Relaxed surfaces of K2CuAsSe4 (Fddd)

Miller indices refer to the conventional cell with roughly a = 5.9 Å, b = 13.3 Å, c = 23.5 Å. A slab's termination, or an adsorbate's site, needn't be the most stable one. Unless it was free, the lattice is the bulk crystal's, which may come from another functional.

A (001) slab (2 As, 2 Cu, 4 K and 8 Se atoms), relaxed in r2SCAN:
16
Lattice="6.128 0 0 3.064 6.7017 0 0 0 23.9763" pbc="T T F"
K 3.83 5.026 7.846
Se 3.951 0.355 7.889
Se 6.773 2.996 7.889
Cu 2.298 1.675 9.225
As 5.362 1.675 9.186
Se 0.638 0.362 10.532
Se 3.958 2.989 10.532
K 6.894 5.026 10.662
K 5.362 1.675 13.315
Se 2.17 3.713 13.444
Se 5.49 6.339 13.444
Cu 3.83 5.026 14.752
As 6.894 5.026 14.79
K 2.298 1.675 16.131
Se 5.483 3.706 16.087
Se 8.305 6.347 16.087
